Relaxed structures: amorphous Al48Hf37Ti15 oxide

A learned potential made each cell by melting and quenching, and DFT then relaxed it at 0 K.

A cell of the glass, with its volume free (Al18Hf14O65Ti5), relaxed in r2SCAN+rVV10:
102
Lattice="10.4367 0 0 0 10.4367 0 0 0 10.4367" pbc="T T T"
Hf 5.417 1.234 0.224
Hf 2.235 10.154 0.23
Al 1.488 7.329 0.39
Hf 4.695 7.709 0.514
O 8.116 3.83 0.564
O 7.403 1.065 0.755
O 1.966 1.582 0.873
O 8.398 6.549 0.94
O 0.688 8.886 0.921
Ti 9.433 5.017 1.133
Al 8.847 2.119 1.181
O 3.006 6.782 1.191
O 4.881 2.895 1.317
O 5.423 5.867 1.297
O 8.472 8.876 1.309
O 3.672 9.346 1.451
O 0.704 6.201 1.646
Al 7.097 9.964 1.608
O 10.384 3.289 1.719
O 10.022 0.901 1.938
O 2.328 3.873 1.935
O 6.015 8.428 2.231
O 5.429 0.625 2.382
Al 7.689 7.465 2.395
Ti 2.373 5.54 2.453
Hf 1.356 2.023 2.781
O 8.132 2.517 2.83
Hf 10.078 9.578 2.82
Al 4.644 9.54 2.911
O 9.379 5.173 3.046
Al 4.951 2.398 3.118
Al 5.495 5.554 3.061
O 7.88 10.149 3.236
O 1.495 0.108 3.355
O 3.873 6.026 3.647
O 6.974 6.322 3.58
O 8.996 7.878 3.572
Al 9.258 3.527 3.731
O 1.088 8.098 3.658
O 3.283 2.148 3.836
O 5.537 3.983 3.765
Ti 0.011 6.614 3.774
Al 7.5 1.251 3.871
O 1.462 5.419 4.118
O 0.194 2.586 4.394
O 3.815 9.322 4.386
O 6.025 1.866 4.611
O 8.221 4.128 4.975
Hf 2.009 9.449 5.118
O 10.192 9.885 5.124
Al 7.801 5.854 5.163
O 8.499 1.421 5.255
Al 6.569 3.537 5.298
Hf 2.968 5.807 5.494
O 9.752 6.428 5.489
Al 3.032 2.221 5.587
Al 10.256 1.279 5.665
O 1.654 1.124 6.018
Ti 8.86 8.592 5.956
O 2.865 3.898 6.084
O 6.358 5.148 6.069
O 1.936 7.527 6.128
O 7.487 7.324 6.151
O 4.397 6.652 6.566
O 7.748 9.788 6.737
Al 7.771 1.159 6.853
O 4.029 1.691 6.964
O 6.985 2.802 6.986
O 2.82 9.68 7.111
O 9.524 1.446 7.378
O 9.823 8.24 7.413
Hf 0.197 6.381 7.453
Hf 6.195 6.435 7.621
O 9.242 5.024 7.656
O 2.088 5.671 7.655
Al 5.441 2.411 7.836
Hf 3.368 7.918 7.781
O 5.325 8.593 7.83
Al 2.616 0.897 7.949
Al 2.889 4.089 8.005
O 4.647 4.049 8.056
O 6.394 0.786 8.174
O 1.917 2.635 8.469
Ti 6.733 9.448 8.539
Al 9.951 0.721 8.913
Hf 8.413 3.784 8.934
O 7.499 7.663 8.867
O 1.173 0.168 8.961
O 6.871 5.064 9.022
O 4.76 6.566 9.27
O 8.752 9.932 9.276
O 0.363 7.089 9.44
O 3.735 0.668 9.51
O 6.028 2.743 9.533
O 2.789 8.281 9.72
O 9.645 2.137 9.898
O 3.002 4.411 9.901
O 10.292 4.618 9.92
Hf 9.099 8.1 9.957
Hf 5.09 4.496 10.134
Hf 1.365 3.313 10.379
O 5.989 9.508 10.39

A cell of the glass, with its volume free (Al18Hf13O65Ti6), relaxed in r2SCAN+rVV10:
102
Lattice="10.5599 0 0 0 10.5599 0 0 0 10.5599" pbc="T T T"
Hf 8.427 5.336 0.093
Hf 0.433 1.638 0.153
Al 1.512 6.943 0.229
O 5.072 0.469 0.379
O 6.44 5.073 0.387
O 1.138 5.259 0.428
O 8.185 7.275 0.494
O 8.442 9.972 0.492
Al 5.75 3.512 0.73
O 1.177 10.452 0.784
O 4.175 4.234 1.035
Al 7.895 1.053 1.254
O 5.951 8.644 1.423
Al 2.757 3.257 1.482
O 9.518 1.609 1.6
O 9.402 4.685 1.593
O 0.72 7.697 1.625
Ti 7.756 8.622 1.556
O 6.545 2.306 1.701
O 0.971 2.931 1.862
O 3.565 9.252 1.857
O 4.694 6.576 1.955
Al 5.294 1.036 2.076
Al 0.57 4.761 2.072
O 3.708 1.988 2.305
Hf 1.642 9.501 2.367
O 7.093 0.067 2.536
O 2.344 4.687 2.648
Al 4.75 8.177 2.725
Al 10.207 7.395 3.115
O 8.468 7.826 3.168
Hf 10.475 1.994 3.407
Hf 3.99 5.439 3.418
O 1.664 0.636 3.491
O 5.445 4.086 3.567
O 0.096 5.769 3.602
O 4.911 0.407 3.726
Al 3.327 1.182 3.85
O 0.309 8.855 3.859
O 3.484 7.582 3.978
O 8.953 3.194 4.1
O 5.842 8.596 4.144
O 9.445 0.585 4.242
Al 6.591 10.443 4.251
Hf 6.98 3.66 4.642
O 0.815 3.315 4.787
O 8.069 5.497 4.876
O 7.007 1.574 5.051
Al 9.69 9.524 5.072
Hf 9.931 4.733 5.243
Hf 7.397 7.492 5.249
O 7.842 9.596 5.246
O 3.088 5.033 5.287
O 5.416 6.332 5.291
O 3.14 1.94 5.361
Ti 4.32 8.097 5.559
O 9.447 7.801 5.788
Ti 2.374 3.426 5.906
Ti 8.657 1.376 5.983
O 3.609 9.687 5.975
O 10.14 0.121 6.416
O 6.345 4.203 6.42
O 9.101 3.076 6.687
Ti 4.52 5.321 6.658
O 5.996 8.395 6.731
O 0.167 5.541 6.93
O 4.013 3.604 7.029
O 3.47 7.061 6.969
O 7.751 6.644 7.416
Al 3.585 10.547 7.485
O 1.602 3.353 7.599
O 0.98 8.835 7.562
O 8.077 1.07 7.723
Hf 9.943 7.357 7.744
Al 0.628 0.008 7.796
Al 6.997 5.056 7.784
O 2.149 0.881 7.969
O 4.727 1.12 8.099
Al 2.447 7.957 8.113
O 5.383 5.549 8.328
Ti 6.777 8.234 8.338
Al 8.704 2.637 8.533
O 8.649 8.8 8.475
Hf 3.407 2.681 8.708
O 3.515 9.245 8.711
O 7.807 4.091 8.943
Hf 0.891 4.762 8.889
O 1.268 6.951 8.997
O 6.467 9.936 9.116
O 10.167 0.484 9.17
O 3.031 4.818 9.203
O 9.68 5.941 9.22
Al 8.409 10.438 9.242
Al 5.923 1.154 9.433
O 10.188 3.156 9.47
O 5.645 7.571 9.648
O 5.246 2.817 9.742
O 7.689 1.525 10
Hf 4.538 5.821 10.278
O 2.286 2.485 10.415
O 3.202 7.398 10.521
Hf 4.574 9.099 10.496

A cell of the glass, with its volume free (Al18Hf14O65Ti5), relaxed in r2SCAN+rVV10:
102
Lattice="10.531 0 0 0 10.531 0 0 0 10.531" pbc="T T T"
O 9.352 4.328 0.018
O 5.271 5.245 0.036
O 5.538 7.977 0.335
O 10.158 0.127 0.525
O 6.42 0.78 0.469
Hf 1.133 3.93 0.547
O 1.763 1.652 0.599
Hf 7.571 4.981 0.558
Al 0.136 7.147 0.654
O 1.184 5.822 0.848
O 8.921 6.671 0.92
Al 1.313 10.101 0.894
O 8.165 8.931 1.161
O 4.933 2.929 1.61
O 0.776 8.505 1.58
O 10.375 2.872 1.766
Al 8.949 10.391 1.778
Al 6.529 1.929 1.914
O 7.387 3.539 1.996
Ti 5.368 7.707 2.164
O 4.597 9.502 2.246
O 2.49 3.551 2.253
O 6.835 6.323 2.279
Al 8.233 7.615 2.377
O 1.939 0.113 2.545
O 8.069 1.19 2.468
Hf 1.29 2.012 2.814
O 4.086 6.791 2.896
O 6.781 8.527 3.315
Al 3.161 9.67 3.305
O 9.717 9.831 3.273
O 5.657 1.475 3.443
Hf 8.962 3.031 3.35
O 9.687 7.241 3.363
Al 0.396 8.519 3.499
Hf 4.24 3.159 3.583
O 8.559 5.021 3.692
O 2.173 8.347 3.829
Al 6.928 5.471 3.88
O 0.178 4.031 3.997
O 10.268 1.547 4.089
O 5.735 4.296 4.311
Al 10.044 5.782 4.342
Al 2.878 6.751 4.278
Hf 6.051 10.133 4.284
O 2.431 2.47 4.504
O 3.372 4.825 4.671
O 1.282 6.077 4.657
O 3.955 10.397 4.676
Al 1.668 4.261 4.897
Ti 9.766 0.097 5.103
O 8.111 2.747 5.151
O 7.775 0.039 5.339
O 0.033 8.944 5.344
O 6.75 6.309 5.414
O 4.012 7.184 5.617
O 4.685 2.398 5.676
O 1.137 0.535 5.882
Hf 3.032 1.185 6.079
Hf 4.839 5.386 6.12
O 9.507 6.075 6.064
O 5.786 9.301 6.131
Hf 6.587 2.584 6.268
O 1.114 3.974 6.547
O 6.356 4.318 7.127
Hf 0.999 9.502 7.146
Al 10.484 5.142 7.17
Hf 7.669 6.049 7.207
O 2.06 7.807 7.254
Hf 4.251 8.449 7.274
Hf 7.408 9.801 7.341
O 3.08 10.118 7.337
O 9.504 10.344 7.277
O 3.377 5.063 7.536
O 5.61 6.718 7.666
O 6.742 1.258 7.787
O 2.755 2.206 7.786
O 8.087 7.95 7.775
O 8.998 4.468 7.881
Al 2.091 3.839 8.119
Al 2.47 6.459 8.279
O 1.036 5.53 8.526
O 5.527 9.432 8.679
O 0.935 0.142 8.863
O 0.714 3.059 9.147
Al 9.517 3.369 9.131
O 3.727 7.338 9.102
Al 9.723 0.271 9.259
O 8.822 1.808 9.316
O 8.124 9.909 9.35
Ti 2.447 1.297 9.502
Al 7.074 1.587 9.517
O 7.292 6.378 9.499
Al 5.379 6.709 9.515
O 10.153 7.96 9.629
O 4.316 1.447 9.801
Ti 8.386 8.05 9.844
O 6.594 3.253 9.911
O 2.947 3.782 9.872
Ti 4.714 3.479 10.427
O 2.841 9.979 10.454
Hf 4.857 10.018 10.478

A cell of the glass, with its volume free (Al16Hf13O62Ti6), relaxed in r2SCAN+rVV10:
97
Lattice="10.2901 0 0 0 10.2901 0 0 0 10.2901" pbc="T T T"
O 5.731 5.899 0.308
Al 3.187 0.678 0.44
Hf 6.303 1.482 0.398
O 0.637 3.174 0.493
Hf 9.846 8.059 0.515
O 7.769 7.691 0.651
O 3.653 9.414 1.156
O 0.231 0.876 1.306
O 8.243 2.025 1.275
O 3.644 4.334 1.308
O 9.907 5.909 1.407
O 1.311 7.815 1.461
O 3.607 6.95 1.708
O 2.75 1.774 1.786
O 6.944 0.18 2.003
Al 1.08 2.304 2.008
Hf 1.911 5.787 2.088
Al 5.397 6.132 2.06
O 9.252 9.242 2.107
O 5.4 2.183 2.205
Ti 8.965 0.778 2.449
Al 3.867 3.038 2.502
O 7.299 5.587 2.481
Hf 7.336 8.496 2.52
Al 3.933 8.597 2.738
O 1.296 3.88 2.916
O 5.526 7.737 2.867
Al 9.07 6.01 3.062
O 5.162 4.788 3.261
O 10.102 1.913 3.419
Ti 6.004 0.912 3.548
O 4.514 10.167 3.495
O 0.507 6.31 3.643
Ti 6.967 4.215 3.778
O 8.345 7.443 3.875
O 8.903 4.49 3.996
O 2.912 5.95 4.023
O 7.288 2.356 4.144
Al 0.037 3.514 4.146
O 7.434 9.876 4.188
O 3.619 3.16 4.259
O 2.936 8.596 4.292
O 2 1.07 4.768
O 0.098 8.864 4.823
Hf 1.485 7.405 4.945
Ti 4.133 5.012 4.964
O 5.478 1.075 5.346
Al 0.556 0.218 5.352
O 6.45 4.817 5.403
Hf 3.69 0.057 5.457
Al 2.487 2.677 5.586
Hf 8.37 8.689 5.63
O 0.711 3.138 5.71
O 9.225 0.69 5.774
Hf 7.361 1.571 6.144
O 6.587 7.458 6.071
O 2.951 4.275 6.271
O 4.191 6.285 6.416
O 8.975 6.584 6.403
Al 7.362 5.891 6.517
O 1.587 9.817 6.727
O 3.363 1.726 6.847
O 8.448 3.173 6.921
O 1.336 6.803 6.856
O 4.349 9.169 6.896
O 7.139 9.98 6.898
Al 10.186 3.128 7.288
Ti 5.131 7.673 7.302
O 6.02 2.579 7.458
O 9.423 8.838 7.479
Al 10.046 7.163 7.719
Hf 2.698 5.52 7.877
Al 4.381 2.421 8.117
O 0.812 4.471 8.069
O 0.289 1.571 8.192
O 7.013 5.284 8.167
Ti 0.767 9.923 8.301
Al 7.284 3.475 8.448
O 6.553 7.804 8.589
O 3.917 4.09 8.713
O 3.77 7.131 8.74
Hf 7.565 9.593 8.784
O 7.718 1.42 9.036
O 0.879 8.063 9.097
O 9.163 6.554 9.228
O 8.872 3.645 9.344
Al 7.16 6.49 9.602
O 2.149 10.08 9.578
O 4.312 1.616 9.746
O 9.417 9.868 9.748
Hf 0.038 4.877 9.938
Hf 9.559 1.759 9.996
O 6.22 3.412 9.977
O 6.072 9.967 9.96
O 1.897 5.833 10.098
Al 4.788 4.425 10.216
Hf 2.711 7.999 10.234

A cell of the glass, with its volume free (Al18Hf14O65Ti5), relaxed in r2SCAN+rVV10:
102
Lattice="10.4254 0 0 0 10.4254 0 0 0 10.4254" pbc="T T T"
O 6.509 5.802 0.041
Hf 1.934 2.167 0.144
Al 4.946 3.238 0.075
O 3.247 3.76 0.107
Hf 5.562 7.832 0.065
O 3.873 9.214 0.671
O 8.702 0.307 0.784
O 9.255 6.107 0.948
Hf 7.522 1.962 1.049
O 8.877 3.703 1.141
Hf 8.424 8.68 1.172
O 1.167 7.049 1.343
O 6.092 3.641 1.396
O 6.307 9.447 1.359
Ti 4.69 0.275 1.552
O 2.976 1.084 1.59
O 0.704 1.991 1.834
Hf 7.432 5.307 1.792
O 4.829 7.211 1.931
Hf 2.92 7.828 1.877
O 7.224 7.304 2.067
Al 10.258 6.41 2.445
O 5.977 1.463 2.454
Al 9.955 3.134 2.633
O 0.799 4.646 2.646
O 9.633 8.205 2.646
Al 1.556 0.705 2.827
O 8.398 2.138 2.927
O 1.872 9.284 2.858
O 3.779 3.628 3.039
Al 5.461 3.286 3.229
O 4.429 9.871 3.238
Al 2.51 4.728 3.287
Hf 5.899 8.368 3.291
O 8.889 5.395 3.461
O 3.024 6.463 3.517
O 6.382 4.872 3.65
O 0.064 0.192 3.836
Al 0.317 8.779 3.907
O 7.151 9.92 3.903
Al 7.352 1.255 4.06
O 0.6 6.837 4.08
O 2.298 1.114 4.425
O 10.259 3.064 4.456
O 7.256 7.598 4.631
O 6.094 2.341 4.702
Hf 10.322 5.068 4.971
Hf 3.3 9.93 4.979
O 2.049 4.782 5.077
Ti 7.246 5.877 5.085
O 4.617 8.215 5.075
Ti 2.443 6.77 5.349
O 1.828 8.591 5.28
O 9.643 8.803 5.439
Al 7.946 9.287 5.363
Hf 0.167 1.352 5.539
O 8.324 0.827 5.644
O 8.771 5.906 6.057
O 4.373 3.784 6.171
Al 2.719 3.682 6.322
Al 5.692 2.781 6.353
O 0.861 6.698 6.55
O 1.682 2.327 6.621
O 6.252 6.222 6.627
Ti 0.431 8.494 6.844
O 0.925 10.326 6.847
O 10.405 4.456 6.915
O 3.419 6.652 6.924
O 7.001 8.899 6.855
O 7.116 3.604 7.03
O 3.663 9.888 6.968
Hf 5.026 8.08 7.125
O 5.821 1.363 7.448
O 9.828 2.087 7.401
Al 9.822 5.97 7.645
Hf 7.943 1.773 7.719
Al 0.694 3.231 7.9
O 2.296 4.257 7.95
O 9.433 7.772 7.871
Al 2.117 10.399 8.194
Al 8.023 8.756 8.283
Hf 6.703 5.207 8.395
O 1.648 8.647 8.522
O 8.649 10.365 8.506
Al 4.879 0.596 8.745
O 5.155 6.736 8.711
O 8.652 5.175 8.821
Hf 3.488 5.411 8.95
O 5.279 9.283 8.879
O 3.211 1.139 9.002
O 5.128 4.083 8.958
O 0.502 5.981 9.222
O 0.914 0.719 9.497
O 7.747 2.436 9.543
O 0.458 3.404 9.714
Al 9.803 0.037 9.839
O 7.502 8.127 9.804
Ti 1.057 7.51 9.926
Al 9.724 4.753 10.218
O 3.004 6.9 10.223
O 5.36 1.46 10.372
O 10.12 8.791 10.359

A cell of the glass, with its volume free (Al18Hf13O65Ti6), relaxed in r2SCAN+rVV10:
102
Lattice="10.2936 0 0 0 10.2936 0 0 0 10.2936" pbc="T T T"
Hf 8.102 3.491 0.291
O 7.674 7.343 0.281
O 1.023 5.755 0.356
O 9.652 9.002 0.497
Ti 9.308 6.681 0.684
O 8.374 1.647 0.782
O 6.105 3.369 0.814
Al 5.852 7.446 0.77
O 1.201 0.814 0.914
O 5.825 0.579 1.082
O 1.773 8.301 1.081
Hf 7.839 10.104 1.059
O 3.402 3.109 1.189
O 4.357 8.416 1.155
O 3.69 5.855 1.393
Ti 2.129 4.968 1.606
O 8.922 4.891 1.669
Al 0.555 9.566 1.68
Ti 2.151 1.922 2.031
O 6.064 6.169 2.011
Al 3.049 7.515 2.109
O 1.04 3.556 2.195
O 6.703 8.575 2.244
Hf 5.113 4.387 2.296
O 9.213 7.197 2.564
O 9.304 10.201 2.585
O 3.355 0.695 2.747
Hf 5.094 9.806 2.781
Al 9.785 4.027 2.925
O 1.711 6.286 2.874
O 8.814 2.621 3.193
O 1.039 9.172 3.401
Hf 7.318 6.66 3.487
O 1.152 1.513 3.624
O 5.165 2.695 3.582
O 6.814 4.54 3.609
O 3.648 8.275 3.589
Al 9.7 1.182 3.748
O 3.427 4.574 3.675
O 6.685 0.449 3.751
Al 10.016 8.104 3.862
Hf 7.1 2.521 4.34
Hf 2.398 0.018 4.544
O 10.177 4.518 4.541
Hf 1.713 5.562 4.832
O 5.829 7.092 4.78
O 8.481 8.427 4.777
O 4.548 9.936 4.96
O 0.323 7.081 5.123
Al 7.625 9.94 5.055
O 8.685 1.018 5.16
Hf 4.072 3.332 5.183
O 8.055 6.015 5.452
O 2.149 3.738 5.785
Hf 4.145 7.95 5.781
O 3.349 1.528 5.881
O 2.258 8.858 5.915
O 7.802 3.437 5.988
Al 9.19 4.488 6.025
O 1.039 0.746 6.068
O 5.789 2.184 6.123
O 3.013 6.332 6.085
Al 6.355 5.98 6.151
O 5.104 4.641 6.251
Al 9.19 7.313 6.357
O 6.601 9.832 6.473
Ti 4.893 0.599 6.637
Al 1.594 2.334 6.752
O 9.883 5.73 7.102
Al 1.138 9.576 7.059
O 10.242 3.19 7.181
O 5.275 6.96 7.241
O 9.904 8.774 7.183
Al 6.55 3.34 7.408
O 4.168 9.304 7.483
O 6.998 5.095 7.664
O 7.748 7.725 7.658
Hf 4.216 5.441 8.224
Al 6.715 9.388 8.182
O 2.224 1.978 8.343
Al 9.459 2.149 8.45
O 5.61 0.77 8.467
O 2.329 4.904 8.485
O 7.755 2.685 8.617
O 5.026 3.459 8.564
O 10.265 0.6 8.7
Hf 0.387 4.89 8.744
O 1.753 9.264 8.794
Ti 7.167 6.447 8.857
Al 9.569 9.143 8.946
O 3.255 7.272 9.178
O 10.244 7.287 9.252
O 7.973 9.881 9.259
Al 1.708 0.734 9.426
O 5.783 8.525 9.445
Ti 3.988 9.013 9.359
O 8.643 5.369 9.583
O 5.573 6.023 9.746
O 10.061 3.236 9.75
Al 1.617 7.591 9.756
O 3.458 0.434 10.026
Hf 4.918 1.929 10.008
